Relaxed structures from a DFT study of Sn on Si's site at the Lomer edge dislocation in Si (Fd-3m)

They can include metastable forms and reference structures, such as a clean host or a free molecule. Learned potentials proposed many of the starting structures, and made any amorphous part.

The defect in the dipole's cell (Si559Sn), relaxed in r2SCAN:
560
Lattice="19.118 -19.3038 -1.9265 19.1181 19.3038 1.9234 0 0 15.3992" pbc="T T T"
Si 19.198 -17.249 -0.002
Si 21.214 -15.867 -0.002
Si 17.389 -15.842 -0.002
Si 15.893 -11.68 -0.002
Si 19.629 -11.74 -0.001
Si 23.469 -11.734 -0.002
Si 12.148 -11.52 0.02
Si 25.448 -10.371 -0.002
Si 10.194 -10.284 0.003
Si 14.069 -10.267 0.012
Si 17.784 -10.32 -0.002
Si 21.551 -10.347 -0.002
Si 8.272 -6.468 0
Si 12.115 -6.467 -0.001
Si 15.828 -6.305 -0.002
Si 19.53 -6.194 -0.002
Si 23.395 -6.17 -0.003
Si 27.35 -6.039 -0.002
Si 31.275 -6.039 -0.002
Si 10.193 -5.235 -0.001
Si 6.489 -5.02 0
Si 13.899 -5.019 -0.001
Si 17.58 -4.812 -0.003
Si 21.395 -4.807 -0.002
Si 25.287 -4.744 -0.002
Si 33.338 -4.744 -0.002
Si 29.312 -4.577 -0.002
Si 9.003 -1.242 -0.002
Si 11.384 -1.243 -0.001
Si 5.41 -0.764 -0.001
Si 14.976 -0.763 -0.002
Si 1.54 -0.708 -0.001
Si 18.848 -0.708 -0.002
Si 22.721 -0.668 -0.002
Si 35.903 -0.667 -0.003
Si 26.658 -0.567 0.012
Si 31.967 -0.567 0.011
Si 18.847 -18.593 1.923
Si 17.578 -14.486 1.923
Si 21.393 -14.497 1.923
Si 19.53 -13.108 1.923
Si 23.395 -13.137 1.922
Si 15.826 -12.992 1.924
Si 10.194 -9.003 1.927
Si 14.061 -8.989 1.934
Si 17.784 -8.982 1.923
Si 21.551 -8.957 1.923
Si 25.449 -8.937 1.923
Si 29.312 -8.929 1.923
Si 8.26 -7.74 1.926
Si 12.127 -7.739 1.926
Si 15.903 -7.608 1.928
Si 19.628 -7.561 1.923
Si 23.469 -7.572 1.923
Si 27.375 -7.486 1.923
Si 10.194 -3.988 1.923
Si 6.582 -3.718 1.924
Si 13.806 -3.717 1.923
Si 17.39 -3.455 1.921
Si 21.215 -3.437 1.923
Si 25.157 -3.354 1.927
Si 33.468 -3.354 1.928
Si 29.312 -3.122 1.926
Si 8.504 -2.474 1.924
Si 11.883 -2.475 1.924
Si 4.985 -2.096 1.924
Si 15.402 -2.095 1.923
Si 19.199 -2.05 1.922
Si 23.055 -2.023 1.923
Si 35.568 -2.022 1.922
Si 27.052 -1.914 1.931
Si 31.572 -1.914 1.931
Si 7.938 1.896 1.924
Si 12.448 1.895 1.924
Si 3.937 2.022 1.925
Si 16.451 2.022 1.923
Si 20.308 2.054 1.923
Si 24.104 2.097 1.923
Si 34.521 2.098 1.921
Si 27.621 2.476 1.92
Si 31.003 2.476 1.922
Si 10.193 3.11 1.924
Si 6.043 3.343 1.924
Si 14.344 3.342 1.924
Si 18.291 3.437 1.924
Si 22.118 3.461 1.923
Si 25.7 3.721 1.926
Si 32.924 3.721 1.925
Si 8.257 7.482 1.924
Si 12.13 7.482 1.924
Si 16.037 7.569 1.924
Si 19.878 7.563 1.924
Si 23.612 7.624 1.922
Si 27.358 7.783 1.944
Si 10.194 8.925 1.924
Si 14.057 8.932 1.924
Si 17.954 8.955 1.924
Si 21.722 8.984 1.923
Si 25.436 9.036 1.936
Si 23.678 12.998 1.922
Si 16.111 13.134 1.924
Si 19.975 13.109 1.923
Si 18.111 14.497 1.923
Si 21.925 14.491 1.923
Si 29.312 3.988 1.973
Si 19.196 -17.249 3.848
Si 21.214 -15.867 3.848
Si 17.387 -15.842 3.848
Si 15.894 -11.678 3.848
Si 19.627 -11.741 3.848
Si 23.468 -11.735 3.847
Si 12.13 -11.547 3.849
Si 25.448 -10.372 3.847
Si 10.194 -10.287 3.849
Si 14.054 -10.285 3.848
Si 17.783 -10.318 3.848
Si 21.55 -10.348 3.847
Si 8.272 -6.464 3.849
Si 12.115 -6.463 3.849
Si 15.834 -6.294 3.848
Si 19.531 -6.194 3.848
Si 23.394 -6.173 3.849
Si 27.349 -6.04 3.849
Si 31.275 -6.041 3.849
Si 10.193 -5.232 3.849
Si 6.487 -5.017 3.849
Si 13.9 -5.017 3.849
Si 17.585 -4.805 3.848
Si 21.395 -4.808 3.848
Si 9.002 -1.242 3.849
Si 11.384 -1.242 3.849
Si 5.409 -0.764 3.85
Si 14.977 -0.763 3.848
Si 1.538 -0.709 3.85
Si 18.85 -0.709 3.848
Si 22.722 -0.669 3.848
Si 35.902 -0.668 3.847
Si 26.664 -0.55 3.847
Si 31.961 -0.55 3.847
Si 7.544 0.546 3.849
Si 12.842 0.546 3.849
Si 3.602 0.669 3.85
Si 16.785 0.669 3.848
Si 20.659 0.711 3.848
Si 24.53 0.764 3.848
Si 34.095 0.765 3.846
Si 28.12 1.241 3.845
Si 30.504 1.24 3.847
Si 10.193 4.571 3.849
Si 6.169 4.74 3.849
Si 14.218 4.739 3.849
Si 18.112 4.807 3.849
Si 21.929 4.816 3.848
Si 25.609 5.025 3.849
Si 33.015 5.025 3.848
Si 8.231 6.034 3.849
Si 12.156 6.034 3.849
Si 16.11 6.166 3.849
Si 19.977 6.195 3.848
Si 23.68 6.312 3.848
Si 31.237 6.481 3.849
Si 17.955 10.346 3.849
Si 21.722 10.322 3.848
Si 14.057 10.367 3.849
Si 16.037 11.731 3.849
Si 19.877 11.742 3.848
Si 12.131 11.817 3.849
Si 22.114 15.848 3.847
Si 18.291 15.867 3.849
Si 20.306 17.253 3.847
Si 25.285 -4.748 3.851
Si 33.34 -4.749 3.851
Si 29.312 -4.58 3.85
Si 29.313 5.249 3.872
Si 27.387 6.479 3.85
Si 25.446 10.313 3.858
Si 23.603 11.695 3.853
Si 18.846 -18.592 5.774
Si 17.577 -14.486 5.773
Si 21.393 -14.497 5.773
Si 19.53 -13.108 5.773
Si 23.395 -13.137 5.772
Si 15.825 -12.992 5.773
Si 10.194 -9.003 5.772
Si 14.061 -8.989 5.763
Si 17.783 -8.982 5.773
Si 21.549 -8.959 5.772
Si 25.448 -8.938 5.772
Si 29.312 -8.931 5.772
Si 8.26 -7.74 5.772
Si 12.127 -7.74 5.772
Si 15.903 -7.608 5.768
Si 19.628 -7.562 5.773
Si 23.467 -7.576 5.772
Si 27.375 -7.488 5.772
Si 10.193 -3.988 5.775
Si 6.582 -3.718 5.775
Si 13.806 -3.717 5.774
Si 17.391 -3.455 5.774
Si 21.215 -3.437 5.773
Si 25.162 -3.346 5.772
Si 33.463 -3.347 5.772
Si 29.313 -3.115 5.772
Si 8.504 -2.474 5.774
Si 11.883 -2.475 5.774
Si 4.984 -2.096 5.775
Si 15.402 -2.095 5.773
Si 19.2 -2.05 5.774
Si 23.056 -2.022 5.773
Si 35.568 -2.022 5.772
Si 27.057 -1.899 5.772
Si 31.568 -1.899 5.772
Si 7.938 1.895 5.774
Si 12.449 1.895 5.774
Si 3.936 2.022 5.774
Si 16.451 2.022 5.773
Si 20.31 2.054 5.773
Si 24.106 2.097 5.773
Si 34.519 2.098 5.771
Si 27.624 2.477 5.771
Si 31.001 2.476 5.773
Si 10.193 3.11 5.774
Si 6.043 3.342 5.774
Si 14.344 3.342 5.774
Si 18.292 3.437 5.773
Si 22.119 3.46 5.773
Si 25.702 3.721 5.772
Si 32.922 3.722 5.772
Si 29.312 3.992 5.773
Si 8.257 7.481 5.774
Si 12.131 7.481 5.774
Si 16.037 7.568 5.774
Si 19.88 7.562 5.773
Si 23.612 7.625 5.772
Si 27.376 7.756 5.773
Si 10.194 8.924 5.774
Si 14.057 8.932 5.774
Si 17.956 8.954 5.773
Si 21.722 8.986 5.773
Si 25.452 9.017 5.773
Si 23.671 13.009 5.773
Si 16.113 13.131 5.776
Si 19.974 13.109 5.774
Si 18.11 14.496 5.774
Si 21.92 14.498 5.773
Si 19.197 -17.249 7.698
Si 21.214 -15.867 7.698
Si 17.389 -15.842 7.698
Si 15.893 -11.68 7.699
Si 19.628 -11.74 7.697
Si 23.468 -11.735 7.697
Si 12.149 -11.52 7.677
Si 25.448 -10.372 7.698
Si 10.194 -10.285 7.696
Si 14.069 -10.266 7.684
Si 17.783 -10.32 7.699
Si 21.551 -10.348 7.697
Si 8.272 -6.468 7.699
Si 12.115 -6.467 7.698
Si 15.827 -6.305 7.699
Si 19.529 -6.195 7.698
Si 23.393 -6.173 7.695
Si 27.349 -6.04 7.696
Si 31.276 -6.04 7.696
Si 10.193 -5.235 7.699
Si 6.489 -5.02 7.699
Si 13.899 -5.019 7.698
Si 17.579 -4.812 7.698
Si 21.394 -4.808 7.697
Si 25.284 -4.748 7.694
Si 33.34 -4.749 7.694
Si 29.312 -4.579 7.695
Si 9.002 -1.242 7.699
Si 11.384 -1.242 7.699
Si 5.409 -0.764 7.7
Si 14.977 -0.763 7.698
Si 1.537 -0.708 7.7
Si 18.85 -0.708 7.699
Si 22.722 -0.669 7.698
Si 35.902 -0.668 7.697
Si 26.664 -0.55 7.698
Si 31.961 -0.55 7.697
Si 7.544 0.546 7.699
Si 12.842 0.546 7.699
Si 3.602 0.669 7.7
Si 16.785 0.669 7.698
Si 20.659 0.712 7.698
Si 24.53 0.764 7.698
Si 34.095 0.765 7.697
Si 28.12 1.241 7.697
Si 30.504 1.24 7.698
Si 10.193 4.571 7.699
Si 6.169 4.74 7.699
Si 14.218 4.739 7.699
Si 18.112 4.807 7.698
Si 21.929 4.817 7.698
Si 25.608 5.025 7.696
Si 33.015 5.025 7.695
Si 29.312 5.248 7.675
Si 8.231 6.034 7.699
Si 12.156 6.034 7.699
Si 16.11 6.166 7.699
Si 19.977 6.195 7.698
Si 23.68 6.312 7.697
Si 27.387 6.479 7.696
Si 31.237 6.48 7.695
Si 17.956 10.343 7.699
Si 21.723 10.322 7.698
Si 25.446 10.314 7.687
Si 14.058 10.366 7.699
Si 16.039 11.728 7.699
Si 19.877 11.741 7.698
Si 23.603 11.695 7.693
Si 12.131 11.815 7.699
Si 22.114 15.848 7.7
Si 18.29 15.867 7.699
Si 20.305 17.254 7.699
Si 18.85 -18.592 9.624
Si 17.579 -14.485 9.622
Si 21.394 -14.496 9.622
Si 19.53 -13.107 9.622
Si 23.395 -13.136 9.622
Si 15.82 -12.997 9.624
Si 10.194 -9.007 9.621
Si 14.052 -9.003 9.623
Si 17.782 -8.983 9.623
Si 21.55 -8.957 9.622
Si 25.448 -8.937 9.622
Si 29.312 -8.929 9.622
Si 8.261 -7.744 9.623
Si 12.126 -7.743 9.623
Si 15.895 -7.618 9.624
Si 19.626 -7.562 9.623
Si 23.468 -7.572 9.622
Si 27.375 -7.487 9.622
Si 10.194 -3.99 9.624
Si 6.582 -3.719 9.624
Si 13.805 -3.719 9.623
Si 17.389 -3.457 9.623
Si 21.215 -3.437 9.622
Si 25.157 -3.353 9.617
Si 33.468 -3.353 9.617
Si 29.312 -3.121 9.619
Si 8.505 -2.476 9.623
Si 11.882 -2.476 9.624
Si 4.985 -2.097 9.624
Si 15.401 -2.096 9.623
Si 19.198 -2.052 9.623
Si 23.055 -2.023 9.622
Si 35.568 -2.022 9.621
Si 27.052 -1.914 9.614
Si 31.572 -1.914 9.614
Si 7.938 1.896 9.624
Si 12.448 1.896 9.624
Si 3.937 2.022 9.624
Si 16.451 2.022 9.623
Si 20.309 2.055 9.623
Si 24.104 2.097 9.623
Si 34.521 2.098 9.622
Si 27.62 2.476 9.621
Si 31.004 2.476 9.623
Si 10.193 3.11 9.624
Si 6.043 3.343 9.624
Si 14.344 3.342 9.624
Si 18.291 3.437 9.623
Si 22.118 3.461 9.623
Si 25.7 3.721 9.619
Si 32.924 3.722 9.619
Si 29.312 3.986 9.573
Si 8.257 7.481 9.624
Si 12.13 7.481 9.624
Si 16.037 7.568 9.624
Si 19.878 7.562 9.623
Si 23.613 7.624 9.623
Si 27.357 7.782 9.602
Si 10.194 8.924 9.624
Si 14.057 8.932 9.624
Si 17.955 8.954 9.624
Si 21.722 8.984 9.623
Si 25.437 9.037 9.609
Si 23.679 12.998 9.623
Si 16.113 13.131 9.622
Si 19.975 13.108 9.623
Si 18.111 14.496 9.623
Si 21.926 14.49 9.624
Si 29.312 5.36 11.381
Si 19.212 -17.25 11.548
Si 21.223 -15.867 11.547
Si 17.409 -15.842 11.548
Si 15.89 -11.681 11.548
Si 19.626 -11.741 11.548
Si 23.468 -11.734 11.547
Si 12.122 -11.552 11.548
Si 25.448 -10.371 11.547
Si 10.194 -10.284 11.548
Si 14.049 -10.291 11.548
Si 17.78 -10.32 11.548
Si 21.549 -10.347 11.547
Si 8.272 -6.469 11.549
Si 12.115 -6.469 11.548
Si 15.828 -6.305 11.548
Si 19.53 -6.194 11.547
Si 23.395 -6.17 11.547
Si 27.349 -6.039 11.547
Si 31.275 -6.039 11.547
Si 10.193 -5.236 11.549
Si 6.489 -5.02 11.549
Si 13.898 -5.02 11.548
Si 17.58 -4.812 11.547
Si 21.394 -4.807 11.547
Si 25.287 -4.744 11.547
Si 33.338 -4.744 11.547
Si 29.312 -4.577 11.547
Si 9.003 -1.243 11.548
Si 11.384 -1.243 11.549
Si 5.411 -0.764 11.549
Si 14.976 -0.763 11.548
Si 1.54 -0.709 11.549
Si 18.848 -0.709 11.548
Si 22.721 -0.668 11.547
Si 35.903 -0.667 11.546
Si 26.658 -0.566 11.534
Si 31.966 -0.566 11.533
Si 7.545 0.546 11.549
Si 12.841 0.546 11.549
Si 3.604 0.669 11.549
Si 16.783 0.669 11.548
Si 20.656 0.711 11.548
Si 24.529 0.765 11.549
Si 34.096 0.766 11.548
Si 28.117 1.214 11.53
Si 30.506 1.214 11.532
Si 10.193 4.571 11.549
Si 6.169 4.74 11.549
Si 14.218 4.74 11.549
Si 18.112 4.807 11.548
Si 21.927 4.818 11.548
Si 25.615 5.018 11.546
Si 33.008 5.019 11.546
Si 8.231 6.034 11.549
Si 12.155 6.034 11.549
Si 16.11 6.167 11.549
Si 19.976 6.196 11.548
Si 23.685 6.307 11.548
Si 27.362 6.513 11.52
Si 31.262 6.514 11.519
Si 17.956 10.345 11.549
Si 21.724 10.32 11.548
Si 25.454 10.299 11.548
Si 14.058 10.367 11.548
Si 16.038 11.731 11.549
Si 19.878 11.741 11.548
Si 23.61 11.686 11.549
Si 12.131 11.817 11.548
Si 22.116 15.846 11.548
Si 18.291 15.867 11.548
Si 20.307 17.252 11.548
Si 18.85 -18.592 13.472
Si 17.58 -14.485 13.473
Si 21.394 -14.496 13.472
Si 19.531 -13.107 13.473
Si 23.395 -13.136 13.472
Si 15.821 -12.997 13.472
Si 10.194 -9.006 13.476
Si 14.052 -9.003 13.472
Si 17.782 -8.983 13.472
Si 21.55 -8.957 13.472
Si 25.448 -8.936 13.472
Si 29.312 -8.929 13.472
Si 8.261 -7.743 13.474
Si 12.126 -7.743 13.474
Si 15.896 -7.618 13.472
Si 19.627 -7.562 13.472
Si 23.468 -7.572 13.472
Si 27.375 -7.486 13.472
Si 10.193 -3.99 13.473
Si 6.582 -3.719 13.474
Si 13.805 -3.719 13.473
Si 17.389 -3.456 13.472
Si 21.215 -3.436 13.472
Si 25.162 -3.346 13.472
Si 33.463 -3.346 13.472
Si 29.313 -3.116 13.472
Si 8.505 -2.476 13.473
Si 11.882 -2.476 13.473
Si 4.985 -2.097 13.474
Si 15.401 -2.096 13.472
Si 19.199 -2.051 13.472
Si 23.056 -2.021 13.472
Si 35.568 -2.021 13.471
Si 27.057 -1.899 13.472
Si 31.567 -1.899 13.472
Si 7.94 1.896 13.473
Si 12.446 1.895 13.473
Si 3.943 2.021 13.474
Si 16.444 2.022 13.473
Si 20.294 2.053 13.472
Si 24.078 2.101 13.473
Si 34.546 2.103 13.471
Si 27.518 2.346 13.47
Si 31.104 2.345 13.472
Si 10.193 3.11 13.473
Si 6.046 3.343 13.474
Si 14.34 3.342 13.473
Si 18.282 3.437 13.473
Si 22.097 3.461 13.473
Si 25.686 3.71 13.472
Si 32.937 3.71 13.471
Sn 29.312 4.047 13.471
Si 8.257 7.482 13.474
Si 12.131 7.482 13.473
Si 16.038 7.569 13.474
Si 19.88 7.562 13.473
Si 23.616 7.622 13.472
Si 27.384 7.752 13.472
Si 10.194 8.925 13.474
Si 14.057 8.932 13.474
Si 17.956 8.955 13.474
Si 21.725 8.984 13.473
Si 25.457 9.012 13.473
Si 23.678 12.999 13.472
Si 16.111 13.133 13.474
Si 19.975 13.109 13.473
Si 18.111 14.497 13.473
Si 21.925 14.491 13.473
Si 7.545 0.546 15.398
Si 12.841 0.546 15.398
Si 3.604 0.669 15.399
Si 16.783 0.669 15.397
Si 20.656 0.712 15.397
Si 24.529 0.765 15.396
Si 34.096 0.766 15.394
Si 28.117 1.214 15.41
Si 30.506 1.213 15.412
Si 10.193 4.571 15.398
Si 6.169 4.74 15.398
Si 14.218 4.74 15.398
Si 18.111 4.808 15.398
Si 21.927 4.817 15.398
Si 25.615 5.018 15.398
Si 33.008 5.018 15.397
Si 8.232 6.035 15.399
Si 12.155 6.034 15.399
Si 16.109 6.167 15.399
Si 19.976 6.196 15.399
Si 23.685 6.307 15.396
Si 27.362 6.513 15.424
Si 31.261 6.514 15.424
Si 17.956 10.346 15.398
Si 21.724 10.32 15.397
Si 25.454 10.3 15.397
Si 14.058 10.367 15.398
Si 16.038 11.731 15.399
Si 19.878 11.741 15.398
Si 23.61 11.686 15.396
Si 12.131 11.818 15.399
Si 22.116 15.846 15.398
Si 18.29 15.868 15.398
Si 20.307 17.252 15.398
Si 29.312 5.358 15.561
